Relaxed surfaces of TiSb (P63/mmc)

Miller indices refer to the conventional cell with roughly a = 4.0 Å, c = 6.2 Å. A slab's termination, or an adsorbate's site, needn't be the most stable one. Unless it was free, the lattice is the bulk crystal's, which may come from another functional.

A (0001) slab (12 Sb and 12 Ti atoms), relaxed in PBEsol with the first 14 atoms held:
24
Lattice="3.9871 0 0 0 6.9058 0 0 0 33.2699" pbc="T T F"
Sb 1.994 1.151 11.992
Sb 0 4.604 11.992
Ti 0 0 13.54
Ti 1.994 3.453 13.54
Sb 0 2.302 15.087
Sb 1.994 5.755 15.087
Ti 0 0 16.635
Ti 1.994 3.453 16.635
Sb 1.994 1.151 18.182
Sb 0 4.604 18.182
Ti 0 0 19.73
Ti 1.994 3.453 19.73
Sb 0 2.302 21.277
Sb 1.994 5.755 21.277
Ti 0 0.112 7.692
Sb 0 2.451 8.788
Sb 1.994 5.638 8.822
Ti 0 0.057 10.346
Ti 1.994 3.399 10.461
Ti 0 0.054 22.809
Ti 1.994 3.396 22.924
Sb 0 4.721 24.448
Sb 1.994 1.002 24.482
Ti 1.994 3.341 25.578

A (20-23) slab (32 Sb and 32 Ti atoms), relaxed in PBEsol with the first 22 atoms held:
64
Lattice="7.9742 0 0 1.9935 16.1421 0 0 0 25.2927" pbc="T T F"
Sb 3.987 11.262 10.771
Sb 7.974 11.262 10.771
Ti 3.987 4.747 11.322
Ti 7.974 4.747 11.322
Sb 1.994 14.375 11.874
Sb 5.981 14.375 11.874
Ti 1.994 0.158 11.984
Ti 5.981 0.158 11.984
Sb 3.987 2.083 12.095
Sb 7.974 2.083 12.095
Ti 1.994 11.71 12.646
Ti 5.981 11.71 12.646
Sb 1.994 5.196 13.198
Sb 5.981 5.196 13.198
Ti 3.987 7.121 13.308
Ti 7.974 7.121 13.308
Sb 1.994 9.046 13.419
Sb 5.981 9.046 13.419
Ti 1.994 2.531 13.97
Ti 5.981 2.531 13.97
Sb 3.987 12.159 14.522
Sb 7.974 12.159 14.522
Sb 1.98 9.561 7.726
Sb 5.97 9.463 7.799
Sb 5.968 13.391 7.963
Ti 7.921 11.442 8.118
Ti 4.016 11.45 8.118
Sb 1.981 13.371 8.061
Ti 2 7.148 8.826
Ti 5.984 7.005 8.905
Sb 2.275 0.453 9.073
Sb 5.716 0.692 9.066
Sb 1.949 4.467 9.295
Sb 6.019 4.269 9.374
Ti 8.19 2.34 9.452
Ti 3.828 2.541 9.458
Ti 9.89 15.612 9.499
Ti 4.087 13.887 9.912
Ti 7.85 13.89 9.897
Sb 3.972 7.44 10.604
Sb 7.995 7.443 10.602
Ti 5.983 9.334 10.622
Ti 1.995 9.372 10.577
Ti 5.979 14.049 14.716
Ti 1.992 14.087 14.671
Sb 4.003 15.981 14.689
Sb 7.954 15.978 14.691
Ti 3.887 9.534 15.381
Ti 8.098 9.531 15.395
Ti 2.152 4.738 15.834
Ti 5.765 4.939 15.841
Ti 6.058 7.809 15.794
Sb 7.935 3.01 15.919
Sb 4.032 2.811 15.998
Sb 8.238 6.587 16.227
Sb 3.706 6.826 16.219
Ti 7.971 0.273 16.388
Ti 3.981 0.131 16.467
Sb 5.993 10.05 17.232
Ti 3.958 11.971 17.174
Ti 8.027 11.979 17.174
Sb 2.006 10.03 17.33
Sb 2.004 13.958 17.494
Sb 5.994 13.86 17.567

A (10-10) slab (8 Sb and 8 Ti atoms), relaxed in PBEsol with the first 6 atoms held:
16
Lattice="3.9871 0 0 0 6.19 0 0 0 27.3607" pbc="T T F"
Ti 0 0 11.954
Ti 0 3.095 11.954
Sb 1.994 1.547 13.105
Sb 0 4.642 14.256
Ti 1.994 0 15.407
Ti 1.994 3.095 15.407
Sb 0 4.642 7.302
Ti 1.994 3.217 8.546
Ti 1.994 6.068 8.546
Sb 0 1.547 9.618
Sb 1.994 4.642 10.851
Sb 0 1.547 16.51
Sb 1.994 4.642 17.743
Ti 0 0.122 18.815
Ti 0 2.973 18.815
Sb 1.994 1.547 20.058

A (11-24) slab (18 Sb and 18 Ti atoms), relaxed in PBEsol with the first 12 atoms held:
36
Lattice="6.9058 0 0 0 10.0947 0 0 0 24.4794" pbc="T T F"
Sb 2.302 1.595 11.017
Ti 3.453 4.119 11.017
Sb 4.604 6.642 11.017
Ti 3.453 9.166 11.017
Sb 5.755 0.02 12.24
Ti 0 2.544 12.24
Sb 1.151 5.068 12.24
Ti 0 7.591 12.24
Ti 3.453 0.969 13.462
Sb 4.604 3.493 13.462
Ti 3.453 6.016 13.462
Sb 2.302 8.54 13.462
Sb 1.103 1.104 7.19
Sb 5.802 6.151 7.19
Ti 0.22 3.729 7.606
Ti 6.685 8.777 7.606
Sb 2.483 4.836 8.452
Sb 4.423 9.883 8.452
Ti 3.207 2.22 8.634
Ti 3.699 7.267 8.634
Ti 6.857 0.628 9.694
Ti 0.049 5.675 9.694
Sb 5.682 3.142 9.77
Sb 1.224 8.189 9.77
Sb 1.224 1.946 14.71
Sb 5.682 6.993 14.71
Ti 0.049 4.46 14.785
Ti 6.857 9.508 14.785
Ti 3.699 2.868 15.845
Ti 3.207 7.916 15.845
Sb 4.423 0.252 16.027
Sb 2.483 5.299 16.027
Ti 6.685 1.359 16.873
Ti 0.22 6.406 16.873
Sb 5.802 3.984 17.289
Sb 1.103 9.032 17.289

A (11-23) slab (32 Sb and 32 Ti atoms), relaxed in PBEsol with the first 22 atoms held:
64
Lattice="9.274 0 0 4.1315 12.8187 0 0 0 26.1695" pbc="T T F"
Sb 6.022 3.656 11.293
Sb 3.45 10.065 11.293
Ti 4.132 1.657 11.651
Ti 10.834 8.067 11.651
Sb 8.944 6.068 12.009
Sb 6.373 12.478 12.009
Ti 6.197 6.207 12.368
Ti 12.9 12.616 12.368
Sb 3.45 6.345 12.726
Sb 10.153 12.754 12.726
Ti 1.56 4.346 13.085
Ti 8.263 10.756 13.085
Sb 8.944 2.348 13.443
Sb 6.373 8.757 13.443
Ti 6.197 2.486 13.802
Ti 3.626 8.895 13.802
Sb 3.45 2.624 14.16
Sb 10.153 9.034 14.16
Ti 1.56 0.626 14.518
Ti 8.263 7.035 14.518
Sb 6.373 5.037 14.877
Sb 3.802 11.446 14.877
Sb 4.411 4.056 7.71
Sb 11.275 10.377 7.693
Sb 6.22 10.935 7.985
Sb 8.433 4.775 8.246
Ti 8.816 11.13 8.302
Ti 1.898 4.738 8.362
Ti 6.568 2.912 8.82
Ti 4.306 8.995 8.866
Sb 4.744 0.868 9.023
Ti 3.941 11.55 9.03
Sb 11.499 7.265 9.056
Ti 2.061 0.554 9.525
Ti 8.841 7.121 9.584
Sb 8.543 1.148 9.815
Sb 6.12 7.243 9.801
Ti 4.059 5.411 10.14
Ti 10.737 11.897 10.176
Sb 2.211 3.272 10.577
Sb 8.969 9.751 10.585
Ti 6.221 9.934 10.737
Ti 8.769 3.631 10.836
Ti 10.329 11.471 15.334
Ti 3.602 5.168 15.433
Sb 10.129 5.351 15.584
Sb 7.612 11.83 15.592
Ti 8.361 3.205 15.994
Ti 5.764 9.691 16.03
Sb 6.423 1.136 16.355
Sb 3.703 7.86 16.368
Ti 3.63 1.73 16.645
Ti 10.257 7.982 16.585
Sb 0.948 1.416 17.146
Ti 5.882 3.552 17.139
Sb 7.599 7.837 17.114
Ti 5.518 6.107 17.304
Ti 12.53 12.19 17.349
Ti 7.925 10.364 17.807
Ti 10.281 3.972 17.867
Sb 10.665 10.327 17.923
Sb 3.604 4.167 18.184
Sb 7.823 4.725 18.477
Sb 5.413 11.046 18.459

A (10-12) slab (14 Sb and 14 Ti atoms), relaxed in PBEsol with the first 12 atoms held:
28
Lattice="3.9871 0 0 0 9.274 0 0 0 29.2963" pbc="T T F"
Sb 1.994 4.307 11.959
Ti 1.994 1.56 12.343
Ti 0 6.197 12.343
Sb 1.994 8.087 12.728
Sb 0 1.736 14.264
Ti 1.994 3.626 14.648
Ti 0 8.263 14.648
Sb 0 5.516 15.032
Sb 1.994 8.439 16.569
Ti 0 1.055 16.953
Ti 1.994 5.692 16.953
Sb 1.994 2.945 17.337
Sb 1.994 0.022 7.207
Ti 0 1.908 7.853
Sb 1.994 3.916 7.907
Ti 1.994 6.681 7.965
Sb 0 6.923 9.715
Ti 0 4.153 9.91
Ti 1.994 8.82 9.963
Sb 0 1.415 10.463
Sb 0 5.837 18.833
Ti 1.994 7.707 19.333
Ti 0 3.099 19.387
Sb 0 0.329 19.581
Ti 1.994 0.571 21.331
Sb 1.994 3.337 21.389
Ti 0 5.345 21.443
Sb 1.994 7.23 22.089

A (11-23) slab (16 Sb and 16 Ti atoms), relaxed in PBEsol with the first 12 atoms held:
32
Lattice="6.9058 0 0 3.4529 8.6072 0 0 0 25.8111" pbc="T T F"
Ti 3.453 0.841 10.934
Sb 5.755 6.95 11.293
Ti 6.906 4.452 11.651
Sb 1.151 1.954 12.009
Ti 3.453 8.063 12.368
Sb 2.302 5.565 12.726
Ti 3.453 3.066 13.085
Sb 4.604 0.568 13.443
Ti 6.906 6.677 13.802
Sb 5.755 4.179 14.16
Ti 6.906 1.681 14.518
Sb 4.604 7.79 14.877
Sb 4.959 5.633 7.633
Sb 2.608 1.171 8.064
Ti 3.344 3.668 8.293
Ti 7.018 7.19 8.867
Sb 7.925 4.659 9.049
Ti 4.581 7.875 8.967
Ti 7.218 2.097 9.522
Sb 9.148 8.403 9.91
Ti 3.357 5.747 10.182
Sb 4.713 3.27 10.557
Ti 3.457 5.264 15.361
Sb 2.258 2.794 15.575
Ti 3.56 0.327 16.045
Sb 8.004 6.397 16.428
Ti 6.781 3.938 16.581
Sb 5.945 1.389 17.132
Ti 3.542 7.479 17.298
Ti 3.66 2.538 17.84
Sb 4.687 5.103 17.906
Sb 2.057 0.444 18.396

A (20-21) slab (28 Sb and 28 Ti atoms), relaxed in PBEsol with the first 18 atoms held:
56
Lattice="7.9742 0 0 1.9935 12.8525 0 0 0 26.3409" pbc="T T F"
Ti 1.994 2.054 11.507
Ti 5.981 2.054 11.507
Sb 3.987 0.254 12.2
Sb 7.974 0.254 12.2
Ti 1.994 5.035 12.339
Ti 5.981 5.035 12.339
Sb 3.987 9.816 12.478
Sb 7.974 9.816 12.478
Ti 1.994 8.016 13.17
Ti 5.981 8.016 13.17
Sb 3.987 6.216 13.863
Sb 7.974 6.216 13.863
Ti 1.994 10.997 14.002
Ti 5.981 10.997 14.002
Sb 1.994 2.926 14.141
Sb 5.981 2.926 14.141
Ti 3.987 1.126 14.833
Ti 7.974 1.126 14.833
Sb 1.941 5.148 7.339
Sb 6.004 4.675 7.524
Ti 8.267 3.132 8.242
Ti 3.702 3.306 8.179
Sb 5.685 1.529 8.595
Sb 2.256 1.174 8.731
Ti 4.031 5.908 8.996
Ti 7.914 5.869 9.043
Sb 5.964 10.715 9.01
Sb 1.973 10.741 9.089
Ti 7.828 0.581 9.557
Ti 4.001 9.046 9.896
Ti 7.937 9.029 9.9
Sb 1.986 7.164 10.494
Sb 5.97 7.176 10.534
Ti 4.058 11.911 10.611
Ti 7.874 11.883 10.61
Sb 7.976 3.848 10.845
Sb 3.989 3.869 10.835
Sb 3.985 12.163 15.506
Sb 7.973 12.184 15.496
Ti 3.916 4.121 15.73
Ti 8.074 4.149 15.731
Sb 2.004 8.856 15.807
Sb 5.988 8.868 15.846
Ti 3.973 6.986 16.445
Ti 8.012 7.003 16.441
Ti 6.127 2.598 16.784
Sb 2.01 5.317 17.331
Sb 6.001 5.291 17.252
Ti 3.943 10.123 17.345
Ti 8.034 10.163 17.298
Sb 3.725 2.005 17.61
Sb 0.295 1.651 17.746
Ti 5.688 0.047 18.099
Ti 4.272 12.725 18.162
Sb 1.97 11.357 18.817
Sb 6.033 10.884 19.002

A (20-25) slab (44 Sb and 44 Ti atoms), relaxed in PBEsol with the first 34 atoms held:
88
Lattice="7.9742 0 0 1.9935 21.2445 0 0 0 25.7668" pbc="T T F"
Ti 3.987 12.826 10.871
Ti 7.974 12.826 10.871
Sb 3.987 10.054 10.955
Sb 7.974 10.054 10.955
Ti 1.994 17.436 11.374
Ti 5.981 17.436 11.374
Sb 1.994 3.574 11.793
Sb 5.981 3.574 11.793
Ti 1.994 0.801 11.877
Ti 5.981 0.801 11.877
Sb 3.987 19.273 11.961
Sb 7.974 19.273 11.961
Ti 3.987 5.411 12.38
Ti 7.974 5.411 12.38
Sb 1.994 12.793 12.8
Sb 5.981 12.793 12.8
Ti 1.994 10.02 12.883
Ti 5.981 10.02 12.883
Sb 1.994 7.248 12.967
Sb 5.981 7.248 12.967
Ti 3.987 14.63 13.386
Ti 7.974 14.63 13.386
Sb 3.987 0.768 13.806
Sb 7.974 0.768 13.806
Ti 1.994 19.24 13.889
Ti 5.981 19.24 13.889
Sb 1.994 16.467 13.973
Sb 5.981 16.467 13.973
Ti 1.994 2.605 14.392
Ti 5.981 2.605 14.392
Sb 3.987 9.987 14.812
Sb 7.974 9.987 14.812
Ti 3.987 7.214 14.896
Ti 7.974 7.214 14.896
Ti 7.973 2.116 7.568
Sb 1.983 9.099 7.599
Sb 5.991 9.109 7.607
Sb 2.077 3.688 7.775
Sb 5.898 3.694 7.773
Ti 2.025 6.428 8.075
Ti 5.949 6.435 8.075
Ti 3.976 10.901 8.452
Ti 7.985 10.906 8.455
Sb 5.982 18.25 8.633
Sb 1.991 18.331 8.667
Sb 1.997 12.884 8.808
Sb 5.978 12.853 8.813
Ti 2.002 15.646 9.077
Ti 5.973 15.591 9.092
Ti 7.899 20.088 9.446
Ti 4.063 20.086 9.45
Ti 7.973 3.63 9.743
Sb 3.986 0.84 9.828
Ti 3.989 3.648 9.809
Sb 7.975 6.412 9.823
Sb 7.974 0.769 9.887
Sb 3.986 6.431 9.869
Ti 1.987 8.274 10.289
Ti 5.987 8.271 10.292
Sb 7.979 15.605 10.839
Sb 3.983 15.604 10.85
Sb 3.983 4.436 14.928
Sb 7.978 4.437 14.917
Ti 2 11.766 15.478
Ti 5.975 11.769 15.475
Sb 3.987 13.629 15.943
Sb 7.975 13.61 15.898
Sb 7.975 19.2 15.939
Sb 3.987 19.271 15.88
Ti 3.988 16.41 16.024
Ti 7.973 16.393 15.958
Ti 6.056 21.197 16.321
Ti 9.892 21.199 16.316
Ti 1.986 4.395 16.69
Ti 5.988 4.45 16.675
Sb 1.99 7.157 16.959
Sb 5.984 7.188 16.954
Sb 1.997 1.71 17.1
Sb 5.979 1.791 17.134
Ti 3.976 9.135 17.312
Ti 7.985 9.14 17.315
Ti 1.962 13.612 17.692
Ti 6.012 13.606 17.692
Sb 6.064 16.346 17.994
Sb 1.91 16.352 17.991
Sb 2.004 10.941 18.167
Sb 5.971 10.931 18.16
Ti 3.989 17.925 18.199

A (11-25) slab (22 Sb and 22 Ti atoms), relaxed in PBEsol with the first 16 atoms held:
44
Lattice="6.9058 0 0 3.4529 11.7333 0 0 0 26.0058" pbc="T T F"
Ti 6.906 11.673 11.031
Sb 4.604 2.449 11.294
Ti 3.453 4.959 11.557
Sb 2.302 7.469 11.82
Ti 3.453 9.979 12.083
Sb 1.151 0.756 12.346
Ti 6.906 3.266 12.609
Sb 5.755 5.775 12.871
Ti 6.906 8.285 13.134
Sb 8.057 10.795 13.397
Ti 3.453 1.572 13.66
Sb 2.302 4.082 13.923
Ti 3.453 6.592 14.186
Sb 4.604 9.102 14.449
Ti 3.453 11.612 14.712
Sb 5.755 2.388 14.975
Sb 5.697 2.484 7.411
Ti 0.085 0.188 7.604
Sb 8.05 7.35 7.94
Ti 6.649 4.973 8.131
Sb 2.536 0.713 8.482
Ti 7.097 9.835 8.628
Ti 3.555 3.268 9.027
Sb 4.371 5.918 9.088
Ti 3.239 8.385 9.485
Ti 7.048 1.725 9.796
Sb 9.256 10.954 9.774
Sb 8.098 4.206 10.235
Ti 6.815 6.705 10.384
Sb 5.662 9.168 10.743
Ti 6.838 4.919 15.291
Sb 8.136 7.393 15.509
Ti 7.027 9.863 15.882
Sb 2.278 0.609 16.025
Ti 3.337 3.077 16.431
Sb 4.427 5.591 16.641
Ti 3.661 8.215 16.733
Sb 9.467 10.688 17.192
Ti 6.858 1.656 17.252
Ti 6.665 6.644 17.592
Sb 7.985 4.183 17.726
Ti 7.159 11.544 18.148
Sb 5.758 9.172 18.304
Sb 4.66 2.304 18.674

A (11-25) slab (44 Sb and 44 Ti atoms), relaxed in PBEsol with the first 34 atoms held:
88
Lattice="12.2309 0 0 -3.8992 13.2499 0 0 0 26.2687" pbc="T T F"
Ti 11.198 3.295 11.031
Ti 9.248 9.92 11.031
Sb 1.7 2.9 11.294
Sb -0.25 9.525 11.294
Ti 3.783 4.712 11.557
Ti 1.833 11.337 11.557
Sb 5.866 6.525 11.82
Sb 3.916 13.15 11.82
Ti 8.598 6.13 12.083
Ti 6.649 12.755 12.083
Sb -0.9 5.734 12.346
Sb -2.849 12.359 12.346
Ti 3.133 0.922 12.609
Ti 1.183 7.547 12.609
Sb 5.216 2.735 12.871
Sb 3.266 9.36 12.871
Ti 7.948 2.339 13.134
Ti 5.999 8.964 13.134
Sb 10.681 1.944 13.397
Sb 8.732 8.568 13.397
Ti 0.533 3.756 13.66
Ti -1.416 10.381 13.66
Sb 2.616 5.569 13.923
Sb 0.667 12.194 13.923
Ti 5.349 5.173 14.186
Ti 3.399 11.798 14.186
Sb 8.082 4.778 14.449
Sb 6.132 11.403 14.449
Ti 10.165 6.591 14.712
Ti 8.215 13.216 14.712
Sb 1.966 1.778 14.975
Sb 0.017 8.403 14.975
Ti 4.699 1.383 15.238
Ti 2.749 8.008 15.238
Sb 2.066 1.894 7.424
Ti 0.233 0.009 7.596
Sb 0.136 8.479 7.591
Sb 5.431 7.582 7.943
Sb 7.426 1.014 7.952
Ti 4.737 1.652 8.125
Ti 2.783 8.297 8.132
Sb -0.637 4.523 8.535
Sb -2.531 11.03 8.488
Ti 9.589 2.608 8.641
Ti 7.541 9.168 8.691
Ti 2.112 4.165 9.025
Ti 0.22 10.779 9.026
Sb 4.932 4.11 9.083
Sb 3.006 10.753 9.08
Ti 6.988 5.89 9.53
Ti 5.065 12.507 9.497
Sb 9.272 7.397 9.648
Ti 1.712 0.36 9.799
Sb 11.199 0.823 9.788
Ti -0.229 6.998 9.832
Sb 4.387 0.061 10.239
Sb 2.435 6.685 10.246
Ti 6.401 2.001 10.381
Ti 4.463 8.621 10.384
Sb 8.45 3.776 10.742
Sb 6.497 10.411 10.765
Sb 7.451 0.893 15.504
Sb 5.497 7.527 15.526
Ti 9.484 2.682 15.885
Ti 7.546 9.302 15.887
Sb -0.719 4.618 16.023
Sb -2.671 11.243 16.03
Ti 1.945 4.305 16.437
Sb 2.748 10.481 16.481
Ti 0.004 10.943 16.47
Sb 4.675 3.906 16.62
Ti 6.959 5.413 16.739
Ti 4.983 12.046 16.772
Ti 1.496 0.524 17.243
Sb 10.941 0.55 17.189
Ti -0.396 7.138 17.243
Sb 9.015 7.194 17.185
Ti 6.406 2.135 17.577
Ti 4.359 8.695 17.628
Sb 2.353 6.78 17.734
Sb 4.247 0.273 17.781
Ti 11.164 3.007 18.137
Ti 9.21 9.651 18.144
Sb 8.517 3.721 18.326
Sb 6.521 10.289 18.317
Sb 1.581 2.824 18.678
Ti 1.483 11.294 18.672
Sb -0.35 9.409 18.845

A (20-25) slab (22 Sb and 22 Ti atoms), relaxed in PBEsol with the first 16 atoms held:
44
Lattice="3.9871 0 0 1.9935 21.2445 0 0 0 25.3476" pbc="T T F"
Sb 3.987 15.599 10.787
Ti 3.987 12.826 10.871
Sb 3.987 10.054 10.955
Ti 1.994 17.436 11.374
Sb 1.994 3.574 11.793
Ti 1.994 0.801 11.877
Sb 3.987 19.273 11.961
Ti 3.987 5.411 12.38
Sb 1.994 12.793 12.8
Ti 1.994 10.02 12.883
Sb 1.994 7.248 12.967
Ti 3.987 14.63 13.386
Sb 3.987 0.768 13.806
Ti 1.994 19.24 13.889
Sb 1.994 16.467 13.973
Ti 1.994 2.605 14.392
Ti 3.987 1.859 7.593
Sb 1.994 9.103 7.609
Sb 1.994 3.669 7.707
Ti 1.994 6.435 8.064
Ti 3.987 10.909 8.456
Sb 1.994 18.327 8.638
Sb 1.994 12.88 8.804
Ti 1.994 15.645 9.037
Ti 3.987 20.14 9.385
Ti 3.987 3.6 9.743
Sb 3.987 6.396 9.832
Sb 3.987 0.778 9.976
Ti 1.994 8.261 10.291
Sb 3.987 9.955 14.761
Sb 3.987 4.421 14.919
Ti 3.987 7.184 15.005
Ti 1.994 11.746 15.451
Sb 3.987 13.604 15.912
Sb 3.987 19.2 15.934
Ti 3.987 16.388 16.021
Ti 1.994 21.162 16.304
Ti 1.994 4.425 16.675
Sb 1.994 7.17 17.028
Sb 1.994 1.741 17.096
Ti 3.987 9.163 17.295
Ti 1.994 13.64 17.686
Sb 1.994 16.34 17.856
Sb 1.994 10.957 18.149
